Relaxed surfaces of YHg2 (P6/mmm)

Miller indices refer to the conventional cell with roughly a = 4.8 Å, c = 3.5 Å. A slab's termination, or an adsorbate's site, needn't be the most stable one. Unless it was free, the lattice is the bulk crystal's, which may come from another functional.

A (0001) slab (16 Hg and 8 Y atoms, net moment 2.1 μB), relaxed in r2SCAN with the first 8 atoms held:
24
Lattice="4.8665 0 0 0 8.429 0 0 0 29.25" pbc="T T F"
Y 0 0 12.881
Y 2.433 4.215 12.881
Hg 2.433 1.405 14.625
Hg 0 2.81 14.625
Hg 0 5.619 14.625
Hg 2.433 7.024 14.625
Y 0 0 16.369
Y 2.433 4.215 16.369
Hg 0 5.463 7.971
Hg 2.433 7.181 7.971
Y 2.433 4.232 9.416
Y 0 8.412 9.416
Hg 2.433 1.398 10.845
Hg 0 2.816 10.845
Hg 0 5.617 11.297
Hg 2.433 7.026 11.297
Hg 2.433 1.403 17.953
Hg 0 2.812 17.953
Hg 0 5.613 18.405
Hg 2.433 7.031 18.405
Y 0 0.017 19.834
Y 2.433 4.197 19.834
Hg 2.433 1.249 21.279
Hg 0 2.966 21.279

A (10-11) slab (8 Hg and 4 Y atoms, net moment 0.5 μB), relaxed in r2SCAN:
12
Lattice="4.8665 0 0 2.4333 5.4704 0 0 0 24.2562" pbc="T T F"
Hg 2.433 0.346 7.739
Y 4.867 2.185 8.172
Hg 2.433 4.463 8.505
Hg 2.433 2.324 10.392
Y 4.867 4.445 10.786
Hg 4.867 1.126 11.175
Hg 2.433 4.521 13.081
Y 2.433 1.201 13.47
Hg 4.867 3.323 13.865
Hg 4.867 1.183 15.752
Y 2.433 3.461 16.085
Hg 4.867 5.3 16.517

A (31-40) slab (18 Hg and 9 Y atoms, net moment 1.3 μB), relaxed in r2SCAN:
27
Lattice="3.4875 0 0 0 17.5465 0 0 0 25.4304" pbc="T T F"
Hg 1.744 11.259 7.514
Hg 1.744 14.09 7.954
Hg 1.744 1.996 8.432
Y 0 4.532 8.483
Y 0 9.394 9.274
Hg 1.744 16.872 9.424
Hg 1.744 6.799 9.626
Y 0 14.309 10.542
Hg 1.744 11.585 10.81
Hg 1.744 4.013 10.909
Y 0 1.363 11.579
Hg 1.744 8.791 11.797
Hg 1.744 16.308 12.351
Y 0 6.074 12.715
Hg 1.744 13.386 13.079
Hg 1.744 3.356 13.633
Y 0 10.785 13.851
Hg 1.744 8.135 14.521
Hg 1.744 0.563 14.621
Y 0 15.385 14.888
Hg 1.744 5.348 15.805
Hg 1.744 12.822 16.007
Y 0 2.754 16.157
Y 0 7.616 16.948
Hg 1.744 10.151 16.999
Hg 1.744 15.604 17.477
Hg 1.744 0.889 17.916

A (21-31) slab (16 Hg and 8 Y atoms, net moment 1.2 μB), relaxed in r2SCAN:
24
Lattice="5.9871 0 0 2.0851 8.2453 0 0 0 25.9256" pbc="T T F"
Hg 1.597 5.374 7.652
Hg 5.603 7.469 7.916
Y 1.984 2.286 8.188
Hg 5.016 1.903 8.78
Y 4.14 4.838 9.328
Hg 3.009 8.009 9.5
Hg 1.101 4.258 10.471
Hg 3.141 2.261 11.042
Y 6.022 7.32 10.985
Hg 2.98 6.45 11.898
Y 6.115 1.514 12.149
Hg 5.053 4.561 12.44
Hg 3.073 0.877 13.486
Y 2.01 3.923 13.776
Hg 7.231 7.233 14.028
Hg 4.985 3.176 14.883
Y 4.189 6.363 14.941
Hg 1.038 1.179 15.455
Hg 7.202 5.673 16.426
Y 3.986 0.599 16.598
Hg 3.11 3.535 17.145
Y 6.142 3.152 17.737
Hg 4.608 6.214 18.01
Hg 0.542 0.063 18.274

A (10-10) slab (16 Hg and 8 Y atoms, net moment 1 μB), relaxed in r2SCAN with the first 10 atoms held:
24
Lattice="3.4875 0 0 0 9.733 0 0 0 32.1581" pbc="T T F"
Y 0 0 13.269
Y 0 4.867 13.269
Hg 1.744 2.433 14.674
Hg 1.744 7.3 14.674
Hg 1.744 0 16.079
Hg 1.744 4.867 16.079
Y 0 2.433 17.484
Y 0 7.3 17.484
Hg 1.744 0 18.889
Hg 1.744 4.867 18.889
Hg 1.744 0 7.592
Y 0 2.239 9.173
Y 0 7.494 9.173
Hg 1.744 4.867 9.824
Hg 1.744 0 10.638
Hg 1.744 2.619 11.826
Hg 1.744 7.114 11.826
Hg 1.744 2.422 20.434
Hg 1.744 7.311 20.434
Y 0 4.867 21.503
Y 0 0 21.711
Hg 1.744 1.92 23.548
Hg 1.744 7.813 23.548
Hg 1.744 4.867 24.066

A (21-30) slab (14 Hg and 7 Y atoms, net moment 1.3 μB), relaxed in r2SCAN with the first 7 atoms held:
21
Lattice="3.4875 0 0 0 12.8756 0 0 0 25.9196" pbc="T T F"
Hg 1.744 6.438 11.367
Hg 1.744 3.679 11.898
Y 0 0.92 12.429
Hg 1.744 11.036 12.96
Hg 1.744 8.277 13.491
Y 0 5.518 14.022
Hg 1.744 2.759 14.553
Hg 1.744 10.017 7.972
Y 0 12.65 8.012
Hg 1.744 7.137 8.403
Hg 1.744 2.023 9.384
Y 0 4.671 9.384
Hg 1.744 12.015 10.379
Y 0 9.177 10.749
Hg 1.744 12.752 15.295
Y 0 10.049 15.494
Hg 1.744 7.305 16.306
Y 0 1.924 17.014
Hg 1.744 4.534 17.063
Hg 1.744 9.94 18.078
Hg 1.744 12.777 18.601

A (11-21) slab (24 Hg and 12 Y atoms, net moment 1.3 μB), relaxed in r2SCAN:
36
Lattice="5.9871 0 0 -0.1073 11.9738 0 0 0 27.2733" pbc="T T F"
Hg 0.904 8.922 8.028
Hg 2.919 10.993 8.046
Y 5.916 0.063 8.714
Y 5.597 6.159 8.911
Hg 2.644 6.76 9.097
Hg 5.473 3.065 9.3
Hg 3.217 1.356 9.698
Hg 4.516 8.928 9.676
Y 2.057 4.142 10.606
Y 1.735 9.997 10.879
Hg 1.007 1.048 11.501
Hg 4.715 11.153 11.48
Hg 0.973 6.99 11.587
Hg 5.046 4.798 11.669
Y 3.975 7.96 12.648
Y 3.888 2.011 12.814
Hg 0.906 3.022 13.516
Hg 2.907 5.088 13.51
Hg 1.049 8.793 13.764
Hg 3.05 10.859 13.757
Y 0.068 11.869 14.46
Y -0.02 5.921 14.625
Hg 4.897 9.082 15.604
Hg 2.983 6.891 15.686
Hg 3.056 0.859 15.772
Hg 5.228 2.728 15.793
Y 2.221 3.884 16.394
Y 1.898 9.739 16.667
Hg 0.846 0.551 17.576
Hg 5.427 4.952 17.597
Hg 4.47 10.816 17.973
Hg 1.311 7.121 18.176
Y 4.346 7.722 18.362
Y 4.134 1.844 18.56
Hg 1.037 2.888 19.227
Hg 3.051 4.959 19.245

A (11-21) slab (36 Hg and 18 Y atoms, net moment 2.7 μB), relaxed in r2SCAN:
54
Lattice="5.9871 0 0 -0.1073 11.9738 0 0 0 33.2599" pbc="T T F"
Hg 0.93 8.896 8.002
Hg 2.965 10.949 8.024
Y 5.939 0.069 8.733
Y 5.619 6.118 8.896
Hg 2.665 6.718 9.124
Hg 5.454 3.041 9.359
Hg 3.193 1.304 9.684
Hg 4.554 8.881 9.664
Y 2.051 4.116 10.63
Y 1.76 9.972 10.826
Hg 4.759 11.087 11.488
Hg 1.036 0.999 11.573
Hg 0.97 6.994 11.58
Hg 5.043 4.825 11.681
Y 3.953 7.949 12.629
Y 3.948 1.987 12.712
Hg 0.936 3.014 13.541
Hg 2.958 4.994 13.594
Hg 1.031 8.83 13.733
Hg 2.974 10.913 13.669
Y -0.018 5.921 14.617
Y -0.029 11.91 14.582
Hg 3.045 0.948 15.646
Hg 4.907 8.978 15.582
Hg 5.115 2.857 15.703
Hg 3.02 6.903 15.652
Y 2.031 3.92 16.63
Y 1.978 9.907 16.63
Hg 1.043 0.938 17.608
Hg 4.935 4.984 17.557
Hg 1.018 6.892 17.614
Hg 5.036 10.836 17.678
Y 4.081 1.92 18.643
Y 3.985 7.904 18.677
Hg 2.925 10.985 19.527
Hg 0.982 8.901 19.591
Hg 1.105 2.846 19.666
Hg 3.127 4.826 19.719
Y 0.115 5.854 20.548
Y 0.002 11.865 20.631
Hg 5.007 3.015 21.579
Hg 3.093 0.847 21.68
Hg 3.027 6.842 21.687
Hg 5.183 8.727 21.772
Y 2.196 9.843 22.434
Y 2.012 3.725 22.63
Hg 0.87 6.536 23.576
Hg 5.389 10.933 23.596
Hg 4.597 4.799 23.901
Hg 1.398 1.122 24.136
Y 4.431 1.723 24.364
Y 4.111 7.772 24.527
Hg 0.991 8.866 25.236
Hg 3.026 10.919 25.258

A (11-22) slab (32 Hg and 16 Y atoms, net moment 2.4 μB), relaxed in r2SCAN:
48
Lattice="5.9871 0 0 0 16.8581 0 0 0 26.639" pbc="T T F"
Hg 5.254 11.202 7.819
Hg 5.254 14.085 7.819
Y 2.003 12.644 7.872
Hg 3.306 1.461 9.142
Hg 3.306 6.968 9.142
Hg 3.048 9.833 9.076
Hg 3.048 15.454 9.076
Y 5.968 8.485 9.157
Y 5.968 16.802 9.157
Hg 1.075 2.796 10.379
Y 3.948 4.215 10.355
Hg 1.075 5.633 10.379
Hg 1.025 11.236 10.57
Y 3.944 12.644 10.64
Hg 1.025 14.051 10.57
Hg 5.102 1.421 11.923
Hg 5.102 7.008 11.923
Y 2.027 8.444 11.922
Hg 4.981 9.829 11.903
Hg 4.981 15.458 11.903
Y 2.027 16.843 11.922
Hg 3.031 2.807 13.193
Y 0.069 4.215 13.22
Hg 3.031 5.622 13.193
Hg 3.063 11.236 13.446
Y 0.038 12.644 13.419
Hg 3.063 14.051 13.446
Y 4.067 0.015 14.717
Hg 1.113 1.4 14.736
Hg 1.113 7.029 14.736
Y 4.067 8.414 14.717
Hg 0.992 9.85 14.716
Hg 0.992 15.437 14.716
Y 2.15 4.215 15.999
Hg 5.069 2.807 16.069
Hg 5.069 5.622 16.069
Hg 5.02 11.225 16.26
Y 2.146 12.644 16.284
Hg 5.02 14.062 16.26
Y 0.126 0.056 17.482
Y 0.126 8.373 17.482
Hg 2.788 9.89 17.497
Hg 2.788 15.397 17.497
Hg 3.046 1.404 17.563
Hg 3.046 7.025 17.563
Hg 0.84 2.773 18.82
Y 4.091 4.215 18.767
Hg 0.84 5.656 18.82

A (10-12) slab (14 Hg and 7 Y atoms, net moment 0.6 μB), relaxed in r2SCAN with the first 7 atoms held:
21
Lattice="4.8665 0 0 0 9.122 0 0 0 26.0419" pbc="T T F"
Y 0 2.667 11.41
Hg 0 5.93 11.947
Hg 2.433 4.631 12.484
Y 2.433 7.894 13.021
Hg 2.433 2.035 13.558
Hg 0 0.737 14.095
Y 0 4 14.632
Hg 0 7.392 7.954
Y 0 1.295 8.35
Hg 0 4.54 8.821
Hg 2.433 3.087 9.269
Y 2.433 6.233 9.731
Hg 2.433 0.247 9.817
Hg 0 8.652 11.133
Hg 0 7.136 14.908
Hg 2.433 6.42 16.224
Y 2.433 0.434 16.311
Hg 2.433 3.58 16.773
Hg 0 2.127 17.221
Y 0 5.372 17.692
Hg 0 8.397 18.088

A (11-22) slab (16 Hg and 8 Y atoms, net moment 1.6 μB), relaxed in r2SCAN:
24
Lattice="5.9871 0 0 0 8.429 0 0 0 25.2216" pbc="T T F"
Hg 5.28 2.768 7.746
Hg 5.28 5.661 7.746
Y 2.012 4.215 7.824
Y 5.9 0 9.033
Hg 3.054 1.417 9.011
Hg 3.054 7.012 9.011
Hg 1.043 2.799 10.507
Hg 1.043 5.63 10.507
Y 3.97 4.215 10.578
Y 2.031 0 11.868
Hg 5.03 1.411 11.88
Hg 5.03 7.018 11.88
Hg 3.043 2.804 13.342
Hg 3.043 5.626 13.342
Y 0.054 4.215 13.353
Y 4.102 0 14.644
Hg 1.042 1.415 14.714
Hg 1.042 7.014 14.714
Hg 5.018 2.798 16.21
Y 2.172 4.215 16.188
Hg 5.018 5.631 16.21
Y 0.073 0 17.398
Hg 2.793 1.446 17.476
Hg 2.793 6.983 17.476

A (10-10) slab (8 Hg and 4 Y atoms, net moment 0.7 μB), relaxed in r2SCAN:
12
Lattice="3.4875 0 0 0 4.8665 0 0 0 30.7532" pbc="T T F"
Hg 1.735 2.037 6.766
Y 3.479 2.037 9.323
Hg 1.735 4.471 10.197
Hg 1.735 2.037 11.895
Y 3.479 4.471 13.256
Hg 1.735 2.037 14.697
Hg 1.735 4.471 16.091
Y 3.479 2.037 17.532
Hg 1.735 4.47 18.893
Hg 1.735 2.037 20.59
Y 3.479 4.47 21.465
Hg 1.735 4.474 24.022

A (11-20) slab (10 Hg and 5 Y atoms, net moment 1.1 μB), relaxed in r2SCAN:
15
Lattice="3.4875 0 0 0 8.429 0 0 0 25.033" pbc="T T F"
Hg 1.744 2.736 7.36
Hg 1.744 5.693 7.36
Y 0 0 7.81
Y 0 4.215 9.933
Hg 1.744 1.443 10.079
Hg 1.744 6.986 10.079
Y 0 0 12.517
Hg 1.744 2.828 12.517
Hg 1.744 5.601 12.517
Hg 1.744 1.443 14.954
Hg 1.744 6.986 14.954
Y 0 4.215 15.1
Y 0 0 17.223
Hg 1.744 2.736 17.673
Hg 1.744 5.693 17.673

A (21-32) slab (36 Hg and 18 Y atoms, net moment 2.2 μB), relaxed in r2SCAN:
54
Lattice="5.9871 0 0 -2.1388 20.3167 0 0 0 25.8848" pbc="T T F"
Y -1.916 20.151 7.927
Hg -1.084 17.297 8.181
Hg 1.015 19.378 8.164
Hg 2.8 6.937 8.39
Hg 4.651 9.071 8.758
Y -0.055 5.792 8.916
Y 2.017 16.15 8.873
Hg 0.443 2.733 8.973
Hg 2.531 13.156 9.139
Hg -1.11 14.795 9.523
Hg 2.664 4.388 9.662
Y 3.839 1.448 10.006
Y -0.04 11.679 9.998
Hg 1.068 8.636 10.281
Hg 2.829 18.768 10.405
Hg 2.917 10.748 10.668
Hg 0.93 0.501 10.849
Y -0.124 17.646 11.215
Y 4.013 7.372 11.351
Hg 4.897 4.25 11.469
Hg 0.783 14.572 11.613
Hg 0.997 6.215 11.849
Hg 2.854 16.433 11.952
Y 3.897 13.33 12.328
Y 1.977 3.106 12.508
Hg 4.791 10.247 12.775
Hg 2.865 0.06 12.868
Hg 0.93 12.139 13.017
Hg 4.991 1.951 13.11
Y 1.818 9.093 13.377
Y 3.746 19.186 13.557
Hg -1.198 16.082 13.933
Hg 2.798 5.984 14.036
Hg 0.873 17.943 14.272
Hg 4.885 7.949 14.416
Y -0.218 4.827 14.534
Y 1.78 14.87 14.67
Hg 2.865 11.697 15.036
Hg 0.878 1.45 15.217
Hg -1.173 13.747 15.48
Hg 2.727 3.562 15.603
Y 3.835 0.52 15.887
Y -0.044 10.751 15.879
Hg 1.13 7.81 16.223
Hg 2.766 17.72 16.361
Hg -0.875 19.359 16.746
Hg 3.352 9.465 16.912
Y 3.849 6.407 16.969
Y -0.361 16.365 17.012
Hg 5.131 3.128 17.127
Hg 0.994 5.262 17.495
Hg 0.641 13.137 17.721
Hg 2.74 15.218 17.704
Y 3.572 12.365 17.958

A (21-32) slab (18 Hg and 9 Y atoms, net moment 1.6 μB), relaxed in r2SCAN:
27
Lattice="5.9871 0 0 1.9242 10.1583 0 0 0 25.4928" pbc="T T F"
Hg 0.463 0.318 7.881
Y 4.055 7.549 8.205
Hg 6.983 6.731 8.449
Hg 4.924 4.643 8.55
Y 1.991 3.098 9.232
Hg 2.906 0.102 9.718
Hg 4.933 2.115 9.907
Y 1.894 8.949 10.529
Hg 2.806 5.875 10.593
Hg 5.001 7.693 11.075
Y 6.04 4.685 11.759
Hg 0.952 1.572 11.867
Hg 3.051 3.513 12.157
Y 3.902 0.458 12.746
Hg 6.677 7.561 13.336
Hg 2.789 9.503 13.625
Y 3.688 6.39 13.734
Hg 4.727 3.382 14.418
Hg 6.922 5.199 14.9
Y 1.847 2.126 14.963
Hg 4.795 8.96 15.586
Hg 4.898 0.815 15.775
Y 1.75 7.977 16.26
Hg 4.804 6.432 16.942
Hg 2.745 4.343 17.044
Y 5.673 3.526 17.288
Hg 1.354 0.599 17.611

A (21-32) slab (28 Hg and 14 Y atoms, net moment 2.8 μB), relaxed in r2SCAN:
42
Lattice="5.9871 0 0 1.9242 10.1583 0 0 0 31.3732" pbc="T T F"
Hg 0.459 0.352 7.86
Y 4.014 7.495 8.26
Hg 4.765 4.604 8.462
Hg 6.928 6.621 8.604
Y 1.984 3.18 9.237
Hg 2.851 0.147 9.734
Hg 4.921 2.11 9.875
Y 1.834 8.988 10.456
Hg 2.785 5.93 10.769
Hg 4.903 7.803 11.171
Y 5.929 4.727 11.606
Hg 0.903 1.615 11.899
Hg 2.958 3.535 12.258
Y 3.951 0.477 12.76
Hg 6.824 7.524 13.203
Hg 2.884 9.442 13.504
Y 3.834 6.325 13.905
Hg 4.858 3.213 14.307
Hg 6.781 5.212 14.787
Y 1.844 2.042 15.055
Hg 4.847 9.05 15.464
Hg 4.828 0.9 15.909
Y 1.843 7.909 16.318
Hg 2.893 4.739 16.586
Hg 4.817 6.738 17.066
Y 5.841 3.626 17.468
Hg 0.804 0.509 17.869
Hg 2.85 2.427 18.17
Y 5.724 9.474 18.613
Hg 6.716 6.415 19.115
Hg 2.785 8.336 19.474
Y 3.746 5.223 19.767
Hg 4.772 2.148 20.203
Hg 0.902 4.021 20.604
Y 1.854 0.963 20.917
Hg 4.753 7.84 21.498
Hg 6.824 9.804 21.639
Y 1.704 6.771 22.136
Hg 2.747 3.33 22.769
Hg 4.909 5.347 22.911
Y 5.661 2.456 23.114
Hg 3.228 9.598 23.513

A (30-31) slab (32 Hg and 16 Y atoms, net moment 1.9 μB), relaxed in r2SCAN with the first 20 atoms held:
48
Lattice="9.733 0 0 2.4333 11.2794 0 0 0 25.7247" pbc="T T F"
Y 2.433 1.66 10.908
Y 7.3 1.66 10.908
Hg 4.867 7.037 11.559
Hg 9.733 7.037 11.559
Hg 2.433 10.797 11.559
Hg 7.3 10.797 11.559
Y 2.433 4.895 12.211
Y 7.3 4.895 12.211
Hg 4.867 2.753 12.862
Hg 9.733 2.753 12.862
Hg 4.867 10.272 12.862
Hg 9.733 10.272 12.862
Y 2.433 8.13 13.514
Y 7.3 8.13 13.514
Hg 2.433 2.228 14.165
Hg 7.3 2.228 14.165
Hg 4.867 5.988 14.165
Hg 9.733 5.988 14.165
Y 4.867 0.085 14.817
Y 9.733 0.085 14.817
Hg 3.524 9.09 7.236
Hg 2.05 0.926 7.984
Hg 2.442 4.145 8.524
Hg 8.985 0.536 8.57
Y 4.631 6.265 8.557
Y 9.933 6.134 8.663
Hg 4.99 0.965 8.92
Hg 7.274 4.615 9.025
Hg 7.307 7.624 9.73
Y 4.962 9.607 9.797
Y 9.635 9.644 9.778
Hg 9.764 3.541 10.138
Hg 2.404 7.828 10.091
Hg 4.796 3.76 10.241
Hg 9.804 9.265 15.483
Hg 2.463 5.197 15.633
Hg 4.836 9.484 15.587
Y 4.965 3.381 15.947
Y 9.637 3.418 15.928
Hg 7.293 5.401 15.995
Hg 7.326 8.41 16.7
Hg 7.176 0.781 16.805
Y 4.666 6.891 17.062
Hg 3.181 1.209 17.155
Y 9.969 6.76 17.167
Hg 2.425 8.88 17.2
Hg 0.383 0.819 17.74
Hg 1.342 3.935 18.489
